Relaxed structures: Pm-3m PbTiO3(110) on F-43m AlP(110)

1 cell of PbTiO3(110) on 1 of AlP(110), with [001] along [1-10]; the film is strained by −1.7% and −1.7% in the plane and +1.4% along its normal. The learned potential PET-MAD placed the film on the substrate, for up to three pairs of terminations. DFT then relaxed up to 6 Å on each side of the interface, with the rest of the substrate held and the rest of the film rigid, and the same atoms of each slab alone.

The interface (10 Al, 21 O, 10 P, 7 Pb and 7 Ti atoms), relaxed in r2SCAN+rVV10:
55
Lattice="3.8633 0 0 0 5.4636 0 0 0 51.84" pbc="T T F"
P 3.858 1.223 6.657
Al 1.927 2.326 7.265
Al 3.863 0.003 8.68
P 1.93 4.099 8.774
P 0 1.342 10.673
Al 1.933 2.717 10.712
Al 0 0 12.62
P 1.932 4.098 12.62
P 0 1.366 14.551
Al 1.932 2.732 14.551
Al 0 0 16.483
P 1.932 4.098 16.483
P 0 1.366 18.415
Al 1.932 2.732 18.415
P 1.933 4.099 20.345
Al 0.001 0.003 20.355
P 0.002 1.376 22.291
Al 1.933 2.748 22.288
Al 0.002 0.007 24.212
P 1.934 4.074 24.23
O 0.005 0.937 25.747
Pb 1.948 2.498 26.552
O 1.941 5.108 27.237
Ti 0.032 5.315 27.367
O 0.007 3.634 28.311
O 0.013 0.996 28.712
Ti 0.013 2.643 29.897
O 1.945 2.471 30.009
Pb 1.95 5.435 30.07
O 0.014 3.929 31.298
O 0.013 1.18 31.392
Pb 1.946 2.558 32.759
Ti 0.014 5.29 32.759
O 1.946 5.29 32.759
O 0.014 1.192 34.167
O 0.014 3.924 34.167
Ti 0.014 2.558 35.576
O 1.946 2.558 35.576
Pb 1.946 5.29 35.576
O 0.014 1.192 36.984
O 0.014 3.924 36.984
Pb 1.946 2.558 38.392
Ti 0.014 5.29 38.392
O 1.946 5.29 38.392
O 0.014 1.192 39.801
O 0.014 3.924 39.801
Pb 1.958 0.039 41.071
O 1.947 2.507 41.195
Ti 0.028 2.718 41.29
O 0.015 1.077 42.465
O 0.011 3.764 42.794
Ti 0.025 0.02 43.906
O 1.947 5.223 44.1
Pb 1.955 2.497 44.39
O 0.015 1.339 45.175

The strained slab of Pm-3m PbTiO3(110) alone (21 O, 7 Pb and 7 Ti atoms), relaxed in r2SCAN+rVV10:
35
Lattice="3.8633 0 0 0 5.4636 0 0 0 33.6" pbc="T T F"
O 0.019 0.973 7.121
Pb 1.95 2.094 7.663
O 1.95 5.319 8.497
Ti 0.017 5.312 8.669
O 0.018 3.66 9.616
O 0.017 1.008 10.021
Ti 0.019 2.655 11.178
O 1.949 2.47 11.304
Pb 1.95 5.453 11.407
O 0.018 3.922 12.607
O 0.018 1.175 12.704
Pb 1.949 2.55 14.068
Ti 0.018 5.282 14.068
O 1.949 5.282 14.068
O 0.018 1.184 15.476
O 0.018 3.916 15.476
Ti 0.018 2.55 16.885
O 1.949 2.55 16.885
Pb 1.949 5.282 16.885
O 0.018 1.184 18.293
O 0.018 3.916 18.293
Pb 1.949 2.55 19.701
Ti 0.018 5.282 19.701
O 1.949 5.282 19.701
O 0.018 1.184 21.11
O 0.018 3.916 21.11
Pb 1.962 0.031 22.38
O 1.95 2.499 22.504
Ti 0.032 2.711 22.599
O 0.019 1.069 23.774
O 0.015 3.756 24.103
Ti 0.029 0.013 25.215
O 1.951 5.215 25.41
Pb 1.959 2.489 25.699
O 0.019 1.331 26.485
